Relaxed structures from a DFT study of these cases:
- an O vacancy with added S near the interface of amorphous Al2O3 on amorphous InGa3Zn2O8
- an O vacancy near the interface of amorphous Al2O3 on amorphous InGa3Zn2O8

They can include metastable forms and reference structures, such as a clean host or a free molecule. Learned potentials proposed many of the starting structures, and made any amorphous part.

A periodic cell (Al52Ga30In10O157SZn20, charge +1, net moment 1 μB), relaxed in r2SCAN:
270
Lattice="11 0 0 0 11 0 0 0 25.3497" pbc="T T T"
O 7.864 9.353 0.21
Ga 8.326 3.913 0.282
O 0.296 9.897 0.296
In 2.536 3.86 0.406
Zn 7.532 0.297 0.645
O 5.573 7.156 0.631
Zn 3.636 0.629 0.695
Ga 9.586 9.079 0.932
Ga 5.534 5.211 0.961
Ga 3.435 7.311 1.03
O 3.676 5.433 1.145
O 8.941 5.483 1.111
O 5.825 3.182 1.183
O 1.516 7.712 1.214
In 10.99 6.181 1.269
O 8.994 2.826 1.618
O 3.021 2.261 1.663
Zn 10.939 2.865 1.712
O 3.301 10.049 1.723
O 0.375 0.987 1.778
Zn 1.445 9.674 1.928
O 6.259 0.344 2.137
O 8.982 10.546 2.112
O 0.771 4.466 2.336
O 9.854 7.779 2.329
Ga 6.013 2.08 2.611
O 5.987 5.497 2.796
Zn 8.288 6.371 2.76
O 3.933 7.769 2.8
O 7.239 7.975 3.049
Ga 10.275 0.364 3.153
Zn 8.697 3.608 3.325
Ga 2.806 2.003 3.449
Ga 5.62 7.267 3.386
In 7.279 9.996 3.414
Ga 3.849 9.831 3.455
O 0.359 9.814 3.601
O 7.246 2.414 3.945
O 4.629 2.531 3.861
Zn 4.755 4.571 3.926
O 0.938 6.718 3.887
Ga 10.685 8.058 3.971
O 2.858 0.326 4.103
Ga 1.259 4.809 4.087
O 9.951 1.848 4.257
O 8.689 5.213 4.301
Zn 2.778 7.133 4.375
O 5.434 9.729 4.365
O 1.726 2.939 4.56
O 3.089 5.207 4.708
O 8.618 10.66 4.912
O 2.983 8.912 5.051
Zn 1.61 10.332 5.117
Ga 8.252 1.487 5.229
O 5.187 7.189 5.205
Ga 5.44 2.422 5.578
O 5.867 4.238 5.636
O 9.966 7.963 5.632
Zn 10.686 2.869 5.805
O 0.478 4.677 5.818
Ga 4.692 8.855 5.986
O 6.616 1.146 6.178
In 7.768 4.977 6.208
O 8.725 2.845 6.496
Zn 4.766 5.834 6.46
In 2.374 3.872 6.574
Zn 10.678 6.283 6.599
O 0.48 10.308 6.622
O 3.976 2.447 6.726
In 9.003 9.511 6.659
O 4.533 10.464 6.971
O 6.97 9.085 7.115
O 0.867 2.397 7.378
O 1.275 7.071 7.38
O 9.136 5.688 7.52
Ga 6.314 10.786 7.5
Zn 1.49 0.56 7.702
O 6.266 5.951 7.712
Ga 0.784 8.757 7.675
O 3.567 5.116 7.791
O 4.191 8.035 7.788
O 8.578 0.172 8.088
Ga 4.361 1.932 8.44
In 7.925 2.253 8.435
O 10.068 8.908 8.469
Ga 3.82 9.784 8.611
O 6.046 1.228 8.736
Zn 2.797 6.752 8.662
In 6.166 7.793 8.787
O 1.979 9.539 8.791
O 3.086 0.728 8.882
Ga 0.209 2.657 9.127
Ga 5.378 4.833 9.061
O 7.046 3.985 9.227
Zn 8.656 5.179 9.321
O 9.513 3.154 9.549
O 5.514 9.748 9.489
O 0.111 0.803 9.634
O 4.358 3.292 9.674
O 1.461 3.857 9.687
Ga 9.475 10.851 9.74
O 7.851 7.314 9.934
Ga 9.608 7.866 9.912
O 4.896 6.368 10.05
Zn 1.771 10.942 10.29
O 10.082 6.181 10.394
Zn 6.224 0.241 10.53
O 1.939 6.99 10.465
O 8.145 0.893 10.644
Ga 2.876 3.224 10.746
O 9.848 9.448 11.006
In 0.82 5.34 11.152
O 2.933 9.755 11.253
O 2.274 1.611 11.451
In 9.013 2.557 11.65
Zn 7.901 6.667 11.843
Ga 2.233 8.193 11.814
Ga 4.863 6.531 11.892
O 10.878 3.461 12.009
O 2.799 4.521 12.024
O 5.244 0.842 12.091
O 8.191 4.737 12.16
O 6.222 7.703 12.251
S 5.63 4.392 12.444
Zn 3.516 0.14 12.457
Ga 0.969 1.54 12.794
O 3.543 7.395 12.923
Ga 9.998 9.187 12.875
O 10.155 1.113 12.983
O 0.709 8.336 12.991
O 8.588 8.016 13.171
O 0.503 5.67 13.269
O 7.691 2.418 13.432
O 1.862 0.049 13.523
Ga 6.331 1.17 13.493
Al 0.112 4.043 13.697
Zn 3.67 4.208 13.665
Ga 6.865 8.629 13.716
Al 7.986 4.181 13.83
O 1.327 2.815 14.047
O 6.726 10.439 14.173
Al 0.683 7.069 14.256
O 9.863 10.009 14.53
O 9.596 3.973 14.58
Ga 9.712 0.854 14.801
O 7.538 5.636 14.781
Al 3.737 7.531 14.761
O 4.208 5.766 15.018
O 5.835 7.71 15.074
O 3.427 9.32 15.082
O 5.57 1.537 15.193
O 2.093 6.84 15.229
Al 2.067 10.505 15.167
O 10.385 7.329 15.385
O 3.276 3.522 15.496
Al 5.889 5.871 15.58
Al 8.799 6.6 15.733
Al 1.541 2.559 15.842
Al 2.537 5.218 15.909
Al 6.536 0.212 15.985
O 8.307 0.518 16.006
O 2.397 1.009 16.03
O 10.7 1.943 16.018
O 0.854 4.337 15.995
O 8.309 8.301 16.137
Al 10.052 9.01 16.053
O 0.777 9.692 16.103
Al 4.794 2.824 16.179
Al 10.008 3.71 16.39
O 5.919 4.182 16.352
O 5.77 9.801 16.645
Al 4.111 9.344 16.749
Al 6.645 8.242 16.804
O 8.308 3.046 16.866
O 9.128 5.308 16.909
O 4.111 7.642 17.041
O 6.767 6.394 17.145
Al 7.436 4.527 17.275
Al 8.24 1.458 17.513
O 2.689 5.34 17.644
O 2.993 10.247 17.64
O 4.334 2.11 17.68
O 6.604 0.965 17.826
O 1.67 2.605 17.804
Al 1.269 9.665 17.821
Al 2.801 1.086 17.922
O 10.287 9.163 18.112
O 10.458 3.542 18.234
Al 2.961 7.002 18.205
O 1.513 8.003 18.302
Al 1.299 4.379 18.357
Al 0.079 1.868 18.547
O 6.922 8.468 18.542
O 1.005 0.249 18.602
O 9.495 0.931 18.592
O 0.252 5.793 18.613
O 7.625 4.806 19.031
Al 9.595 5.109 18.95
Al 7.35 6.777 18.979
Al 10.853 7.478 19.006
Al 5.322 1.564 19.092
O 9.098 6.897 19.123
Al 9.582 10.311 19.354
O 3.548 0.933 19.637
O 4.701 9.232 19.652
O 3.535 6.754 19.833
Al 6.435 9.701 19.751
O 6.142 2.848 20.134
O 1.96 4.251 20.095
O 6.042 6.384 20.126
O 8.12 10.085 20.225
O 0.579 1.916 20.273
O 5.94 0.394 20.363
Al 1.07 0.175 20.497
Al 6.239 4.628 20.533
O 2.155 9.739 20.583
Al 3.819 10.443 20.602
O 9.898 4.743 20.672
O 0.265 7.505 20.738
Al 4.918 7.729 20.67
O 10.54 10.343 20.806
Al 3.025 5.451 20.87
Al 1.409 3.031 21.272
O 4.468 4.536 21.364
O 6.405 8.69 21.366
Al 6.743 1.67 21.489
Al 0.142 5.824 21.569
Al 1.808 8.157 21.572
O 8.409 2.356 21.944
O 3.662 8.212 21.921
Al 7.781 9.622 21.922
O 7.302 4.857 22.021
O 1.893 6.236 21.971
Al 8.983 4.209 22.102
O 1.122 0.413 22.289
O 2.782 2.441 22.267
O 0.483 3.962 22.411
O 4.04 10.948 22.395
Al 4.258 3.335 22.64
Al 10.739 10.211 22.63
O 7.1 0.108 22.711
O 5.742 2.403 22.808
O 9.87 5.963 22.839
O 9.221 9.066 22.772
Al 2.608 0.808 23.041
O 0.922 8.848 23.069
O 5.112 6.407 23.262
Al 6.667 5.756 23.417
Al 4.274 7.883 23.512
Al 5.469 10.803 23.477
Al 8.803 1.746 23.575
Al 9.345 7.455 23.573
O 10.093 0.553 23.918
O 9.344 3.589 23.948
O 7.652 7.124 23.991
Al 0.115 3.973 24.095
O 5.492 9.12 24.058
O 4.147 3.474 24.401
O 2.201 0.532 24.7
Al 5.779 2.563 24.742
O 2.963 7.992 24.665
O 6.711 4.593 24.806
Al 1.141 8.389 24.811
O 5.184 0.833 24.879
O 7.588 1.919 24.861
O 0.978 5.176 25.011
O 10.354 7.699 25.006
Al 6.654 8.188 25.044
O 0.626 2.607 25.105
Al 0.503 0.75 25.265

A periodic cell (Al52Ga30In10O157SZn20, charge +2), relaxed in r2SCAN:
270
Lattice="11 0 0 0 11 0 0 0 25.3497" pbc="T T T"
Ga 8.352 3.901 0.233
O 7.859 9.387 0.225
O 0.278 9.913 0.29
In 2.517 3.906 0.425
Zn 7.535 0.336 0.708
Zn 3.611 0.679 0.682
O 5.602 7.196 0.718
Ga 9.577 9.104 0.924
Ga 5.541 5.241 0.959
Ga 3.433 7.338 1.008
O 5.795 3.206 1.207
O 3.681 5.467 1.173
O 8.931 5.465 1.161
In 10.965 6.199 1.244
O 1.508 7.728 1.208
O 8.964 2.828 1.63
O 2.985 2.295 1.669
Zn 10.91 2.883 1.688
O 3.281 10.11 1.733
O 0.36 1.004 1.767
Zn 1.433 9.698 1.904
O 8.96 10.564 2.138
O 6.246 0.364 2.185
O 0.756 4.478 2.332
O 9.841 7.804 2.324
Ga 6.011 2.108 2.619
O 5.995 5.511 2.806
Zn 8.28 6.416 2.753
O 3.919 7.821 2.786
Ga 10.27 0.395 3.136
O 7.237 8 3.126
Zn 8.649 3.708 3.268
Ga 5.604 7.282 3.346
Ga 2.786 2.015 3.443
Ga 3.838 9.877 3.45
In 7.256 10.017 3.454
O 0.342 9.837 3.591
O 4.61 2.562 3.853
Zn 4.72 4.594 3.874
O 0.899 6.726 3.907
O 7.234 2.482 3.962
Ga 10.666 8.086 3.961
O 2.85 0.356 4.139
Ga 1.222 4.822 4.078
O 9.974 1.846 4.284
O 8.703 5.262 4.317
Zn 2.753 7.144 4.291
O 5.393 9.784 4.416
O 1.715 2.946 4.577
O 3.067 5.219 4.682
O 8.584 10.693 4.945
O 2.912 8.913 5.03
Zn 1.565 10.348 5.09
Ga 8.279 1.54 5.204
O 5.14 7.221 5.177
Ga 5.456 2.481 5.539
O 5.854 4.289 5.626
O 10.008 8.025 5.657
Zn 10.69 2.89 5.822
O 0.482 4.69 5.832
Ga 4.572 8.845 5.961
O 6.623 1.201 6.151
In 7.771 5.002 6.197
Zn 4.749 5.858 6.414
O 8.732 2.888 6.505
In 2.413 3.862 6.502
Zn 10.687 6.316 6.553
O 4.007 2.423 6.716
In 9.047 9.579 6.677
O 0.525 10.328 6.666
O 4.469 10.438 6.998
O 7.021 9.168 7.199
Ga 6.25 10.816 7.334
O 0.914 2.43 7.431
O 9.134 5.769 7.515
O 1.237 7.056 7.482
Zn 1.587 0.591 7.643
O 6.259 5.988 7.684
Ga 0.804 8.767 7.71
O 3.575 5.092 7.757
O 4.142 8.019 7.779
O 8.804 0.265 8.069
Ga 4.408 1.883 8.418
In 7.964 2.202 8.437
O 10.083 8.939 8.507
O 6.081 1.124 8.712
Zn 2.785 6.694 8.688
Ga 3.801 9.751 8.667
In 6.105 7.819 8.751
O 3.086 0.741 8.894
Ga 5.364 4.816 8.946
O 1.969 9.532 8.863
O 7.051 3.962 9.119
Ga 0.271 2.666 9.161
Zn 8.697 5.068 9.22
O 9.566 3.178 9.581
O 4.398 3.271 9.613
O 5.388 9.649 9.65
Ga 9.564 10.83 9.732
O 0.143 0.88 9.83
O 1.442 3.9 9.888
Ga 9.499 7.912 9.901
O 4.797 6.263 10.011
O 7.731 7.527 9.962
Zn 1.822 10.992 10.319
Zn 6.277 0.136 10.52
O 9.809 6.196 10.54
O 1.884 6.904 10.54
O 8.18 0.87 10.619
Ga 2.973 3.277 10.741
O 9.849 9.436 11.03
In 0.603 5.382 11.197
O 2.9 9.742 11.286
O 2.39 1.692 11.505
In 9.213 2.371 11.653
Zn 7.88 6.556 11.676
Ga 4.553 6.275 11.832
Ga 2.163 8.193 11.835
O 5.28 0.895 12.017
O 3.465 4.564 12.014
O 10.687 3.7 12.206
S 6.112 4.061 12.223
O 7.813 4.466 12.179
O 6.127 7.074 12.377
Zn 3.687 -0.001 12.49
Ga 1.139 1.409 12.849
O 3.488 7.393 12.916
Ga 9.918 9.092 12.883
O 10.335 1.052 12.955
O 0.657 8.296 13.018
O 8.562 7.837 13.063
Ga 6.201 1.887 13.197
O 0.863 5.632 13.319
O 2.026 10.974 13.547
O 7.991 2.287 13.602
Ga 6.8 8.326 13.571
Zn 3.313 3.928 13.724
O 6.671 10.123 13.755
Al 0.245 4.103 13.911
Al 8.11 4.095 13.938
O 1.51 2.818 13.959
Al 0.779 7.064 14.314
O 9.79 9.977 14.512
Ga 9.606 0.847 14.724
O 9.666 4.086 14.684
Al 3.798 7.5 14.736
O 7.536 5.556 14.767
O 5.593 1.51 14.964
O 4.215 5.686 14.954
O 5.811 7.617 15.066
O 3.494 9.287 15.075
Al 2.124 10.446 15.205
O 2.167 6.894 15.334
Al 6.534 10.937 15.277
O 10.398 7.242 15.367
O 3.333 3.444 15.569
Al 5.888 5.801 15.579
O 0.949 4.332 15.798
Al 8.807 6.504 15.756
O 8.126 0.462 15.892
O 10.672 1.956 15.882
Al 1.573 2.545 15.857
Al 2.615 5.23 15.924
O 2.386 0.986 16.025
Al 10.053 8.948 16.028
Al 4.863 2.712 16.144
O 8.327 8.216 16.094
O 0.781 9.642 16.061
O 5.93 4.113 16.349
Al 9.896 3.585 16.463
O 5.837 9.849 16.458
Al 6.65 8.228 16.739
Al 4.189 9.348 16.736
O 9.078 5.197 16.945
O 8.202 2.897 16.967
O 6.776 6.358 17.135
O 4.227 7.655 17.091
Al 7.396 4.457 17.355
Al 8.079 1.236 17.509
O 4.465 1.944 17.63
O 3.008 10.216 17.584
O 2.712 5.333 17.657
O 1.692 2.613 17.774
Al 1.273 9.634 17.795
Al 2.823 1.041 17.916
O 10.311 9.126 18.08
O 10.461 3.484 18.213
Al 3.019 7.014 18.204
O 6.661 0.614 18.327
O 1.54 7.973 18.26
Al 1.347 4.367 18.421
O 9.512 0.827 18.455
O 6.956 8.546 18.456
O 1.052 0.243 18.569
Al 0.071 1.82 18.553
O 0.242 5.744 18.575
Al 7.365 6.85 18.948
Al 9.579 5.089 18.979
Al 10.888 7.443 18.973
O 7.622 4.804 19.077
O 9.117 6.893 19.082
Al 5.273 1.563 19.213
Al 9.583 10.259 19.338
Al 6.492 10.053 19.421
O 3.537 0.953 19.644
O 4.822 9.362 19.63
O 3.574 6.814 19.836
O 6.09 2.918 20.128
O 2.001 4.273 20.121
O 6.068 6.452 20.089
O 8.096 10.11 20.218
O 0.609 1.92 20.252
Al 1.115 0.169 20.487
Al 6.246 4.71 20.543
O 5.833 0.465 20.62
O 2.225 9.764 20.577
O 9.906 4.722 20.687
O 0.316 7.5 20.688
Al 5.017 7.85 20.652
Al 3.908 10.488 20.681
O 10.573 10.332 20.758
Al 3.061 5.518 20.889
Al 1.413 3.044 21.287
O 4.487 4.599 21.401
Al 6.689 1.817 21.498
Al 0.162 5.843 21.58
Al 1.847 8.177 21.555
O 6.38 8.637 21.554
O 3.705 8.25 21.899
Al 7.735 9.608 21.894
O 8.366 2.366 21.97
O 7.291 4.898 22.034
O 1.916 6.277 21.983
Al 8.975 4.231 22.155
O 1.12 0.425 22.275
O 2.793 2.456 22.268
O 0.514 4.002 22.419
O 4.029 10.957 22.482
Al 10.737 10.2 22.598
Al 4.237 3.395 22.677
O 9.213 9.077 22.719
O 7.216 0.134 22.844
O 5.728 2.464 22.85
O 9.873 6.044 22.785
O 0.927 8.856 23.045
Al 2.59 0.831 23.06
Al 6.661 5.782 23.447
O 5.089 6.413 23.398
Al 8.561 1.404 23.477
Al 4.292 7.928 23.503
Al 5.484 10.825 23.53
Al 9.329 7.491 23.556
O 10.053 0.5 23.878
O 9.327 3.762 23.952
O 7.658 7.132 24.041
Al 0.09 3.984 24.094
O 5.475 9.159 24.134
O 4.117 3.502 24.433
O 2.165 0.559 24.709
O 2.962 8.028 24.653
Al 5.77 2.614 24.775
O 6.693 4.593 24.825
Al 1.134 8.404 24.793
O 5.191 0.878 24.913
O 7.595 1.938 24.877
O 0.97 5.187 25.012
O 10.344 7.72 24.995
O 0.572 2.612 25.098
Al 6.653 8.208 25.071
Al 0.458 0.766 25.242

A periodic cell (Al52Ga30In10O157SZn20, charge +4, net moment 2 μB), relaxed in r2SCAN:
270
Lattice="11 0 0 0 11 0 0 0 25.3497" pbc="T T T"
Ga 8.358 3.861 0.241
O 7.896 9.353 0.218
O 0.33 9.892 0.306
In 2.569 3.863 0.405
Zn 7.57 0.308 0.646
O 5.591 7.14 0.634
Zn 3.657 0.625 0.709
Ga 9.622 9.079 0.931
Ga 5.565 5.197 0.964
O 8.979 5.442 1.056
Ga 3.466 7.296 1.057
O 5.841 3.181 1.189
O 3.706 5.416 1.194
In 0.013 6.169 1.244
O 1.547 7.701 1.236
O 9.052 2.777 1.568
O 3.044 2.267 1.671
Zn 10.996 2.874 1.691
O 3.341 10.04 1.742
O 0.437 0.993 1.773
Zn 1.487 9.662 1.937
O 6.288 0.352 2.124
O 9.022 10.542 2.11
O 0.796 4.483 2.348
O 9.878 7.761 2.317
Ga 6.015 2.076 2.613
Zn 8.307 6.364 2.669
O 6.025 5.486 2.804
O 3.973 7.758 2.832
O 7.269 7.96 3.04
Ga 10.329 0.363 3.118
Zn 8.736 3.569 3.251
Ga 2.802 2.006 3.449
Ga 5.658 7.248 3.406
In 7.304 9.984 3.365
Ga 3.886 9.852 3.476
O 0.382 9.806 3.601
O 7.25 2.433 3.946
O 4.633 2.536 3.873
Zn 4.731 4.562 3.858
O 0.967 6.743 3.942
Ga 10.689 8.061 3.96
O 2.869 0.339 4.114
Ga 1.271 4.849 4.095
O 9.963 1.817 4.232
O 8.781 5.196 4.191
Zn 2.798 7.179 4.386
O 5.481 9.777 4.369
O 1.737 2.967 4.569
O 3.133 5.239 4.768
O 8.551 10.662 4.929
O 3.055 8.937 5.083
Zn 1.637 10.312 5.114
Ga 8.261 1.49 5.198
O 5.295 7.215 5.25
Ga 5.44 2.461 5.585
O 5.877 4.282 5.614
O 9.968 7.984 5.631
Zn 10.753 2.848 5.72
O 0.484 4.696 5.828
In 7.824 4.945 6.025
Ga 4.81 8.918 5.994
O 6.663 1.286 6.313
O 8.783 2.893 6.417
Zn 4.717 5.819 6.373
In 2.355 3.886 6.585
Zn 10.647 6.288 6.574
In 8.894 9.466 6.615
O 0.467 10.366 6.596
O 3.985 2.515 6.75
O 4.569 10.549 6.98
O 6.864 9.069 7.076
O 0.833 2.429 7.394
O 9.034 5.744 7.441
O 1.173 7.109 7.441
Ga 0.717 8.82 7.633
Ga 6.341 10.817 7.612
Zn 1.493 0.606 7.657
O 6.178 5.937 7.744
O 3.533 5.194 7.796
O 4.175 8.083 7.767
O 8.421 0.148 8.073
In 7.832 2.309 8.237
Ga 4.347 1.936 8.447
O 9.99 8.99 8.476
Ga 3.784 9.841 8.565
Zn 2.731 6.878 8.657
O 6.042 1.318 8.839
In 6.101 7.844 8.79
O 1.947 9.55 8.758
O 3.048 0.751 8.881
O 6.887 4.175 8.988
Ga 0.08 2.644 9.106
Ga 5.08 4.905 9.057
Zn 8.609 5.21 9.238
O 5.503 9.818 9.445
O 9.334 3.097 9.515
O 0.002 0.802 9.645
O 4.245 3.31 9.669
Ga 9.425 10.74 9.665
O 1.335 3.8 9.777
O 7.81 7.372 9.883
Ga 9.608 7.851 9.892
O 4.757 6.503 10.016
Zn 1.697 10.934 10.255
O 9.975 6.14 10.375
O 1.842 6.999 10.471
Zn 6.209 0.229 10.581
O 8.14 0.639 10.757
Ga 2.791 3.165 10.783
O 9.886 9.375 11.012
In 0.745 5.35 11.132
O 2.88 9.738 11.211
O 2.2 1.552 11.472
In 9.072 2.25 11.637
Zn 7.742 6.924 11.777
Ga 2.145 8.208 11.816
Ga 4.774 6.689 11.852
O 10.559 3.617 11.995
O 2.97 4.504 11.993
O 5.213 0.886 12.109
S 5.78 4.574 12.158
O 6.082 7.928 12.222
O 7.476 4.958 12.28
Zn 3.547 0.048 12.431
Ga 1.044 1.38 12.911
O 3.458 7.417 12.941
Ga 9.964 9.152 12.884
O 10.214 1.055 13.039
O 0.658 8.294 13.005
O 8.506 8.036 13.194
O 7.652 2.494 13.318
O 0.607 5.612 13.263
Ga 6.307 1.205 13.508
Al 0.057 4.015 13.643
O 1.936 10.927 13.565
Zn 3.741 4.292 13.661
Ga 6.803 8.698 13.754
Al 7.98 4.185 13.87
O 1.273 2.804 14.012
O 6.709 10.498 14.205
Al 0.703 7.021 14.255
O 9.863 9.969 14.547
O 9.582 4.031 14.585
Al 3.731 7.529 14.778
Ga 9.742 0.795 14.868
O 7.512 5.591 14.862
O 4.249 5.767 14.969
O 5.872 7.725 15.108
O 3.487 9.302 15.112
O 5.604 1.605 15.209
Al 2.125 10.462 15.236
O 2.102 6.823 15.256
O 10.391 7.277 15.366
O 3.273 3.532 15.46
Al 5.88 5.91 15.664
Al 1.528 2.556 15.831
Al 8.802 6.575 15.76
Al 2.521 5.196 15.91
Al 6.532 0.251 16.019
O 8.309 0.528 16.027
O 2.39 1.015 16.017
O 10.697 1.951 16.013
O 0.853 4.322 16.04
Al 10.086 8.963 16.049
O 0.794 9.655 16.119
Al 4.783 2.858 16.199
O 8.36 8.284 16.168
Al 10.012 3.718 16.411
O 5.883 4.223 16.436
O 5.812 9.81 16.684
Al 6.716 8.268 16.843
Al 4.162 9.317 16.783
O 8.306 3.057 16.857
O 9.155 5.315 16.959
O 4.136 7.604 17.026
O 6.803 6.419 17.195
Al 7.443 4.537 17.303
Al 8.251 1.474 17.535
O 2.698 5.321 17.642
O 2.998 10.234 17.605
O 4.322 2.103 17.671
O 6.61 0.994 17.842
O 1.664 2.582 17.804
Al 1.282 9.644 17.838
Al 2.8 1.079 17.915
O 10.311 9.125 18.135
Al 2.987 6.981 18.192
O 10.458 3.525 18.254
Al 1.31 4.345 18.342
O 1.532 7.976 18.321
O 1.023 0.23 18.611
O 9.514 0.912 18.593
Al 0.089 1.851 18.572
O 7.001 8.483 18.578
O 0.277 5.761 18.702
Al 9.602 5.066 19.003
Al 7.385 6.781 19.022
Al 10.869 7.457 18.962
Al 5.313 1.577 19.087
O 7.654 4.8 19.06
O 9.144 6.879 19.214
Al 9.596 10.296 19.367
O 3.543 0.941 19.625
O 4.732 9.219 19.644
O 3.585 6.749 19.805
Al 6.466 9.702 19.774
O 6.135 2.841 20.135
O 1.995 4.206 20.067
O 6.069 6.381 20.147
O 0.583 1.893 20.297
O 8.138 10.138 20.267
O 5.895 0.378 20.375
Al 1.108 0.154 20.502
Al 6.236 4.621 20.541
O 2.229 9.745 20.59
Al 3.905 10.483 20.597
O 9.893 4.652 20.724
Al 4.949 7.726 20.679
Al 3.059 5.422 20.777
O 0.305 7.48 20.771
O 10.605 10.246 20.794
Al 1.469 2.996 21.266
O 4.463 4.532 21.363
O 6.431 8.691 21.375
Al 6.721 1.65 21.489
Al 0.114 5.688 21.633
Al 1.903 8.257 21.623
O 1.843 6.31 21.794
O 8.393 2.301 21.916
O 7.285 4.833 22.03
O 3.703 8.169 21.95
Al 7.802 9.615 21.951
Al 8.905 4.105 22.096
O 1.143 0.393 22.291
O 2.825 2.398 22.257
O 0.65 4.025 22.419
O 4.072 10.92 22.407
Al 4.273 3.329 22.647
Al 10.761 10.199 22.646
O 7.124 0.104 22.738
O 5.753 2.397 22.81
O 9.254 9.042 22.769
O 9.894 5.957 22.872
Al 2.637 0.779 23.047
O 0.965 8.847 23.081
O 5.121 6.372 23.279
Al 6.684 5.746 23.435
Al 8.789 1.671 23.547
Al 5.488 10.791 23.508
Al 9.36 7.441 23.599
Al 4.32 7.861 23.55
O 10.106 0.518 23.907
O 9.385 3.537 23.874
O 7.666 7.117 24.004
Al 0.145 3.956 24.079
O 5.522 9.109 24.079
O 4.164 3.483 24.402
O 2.231 0.509 24.704
Al 5.792 2.566 24.746
O 2.986 7.961 24.676
O 6.738 4.566 24.803
Al 1.176 8.386 24.834
O 5.201 0.837 24.89
O 7.609 1.925 24.852
O 1.009 5.164 24.998
O 10.391 7.699 25.01
O 0.653 2.592 25.084
Al 6.684 8.183 25.071
Al 0.537 0.741 25.264
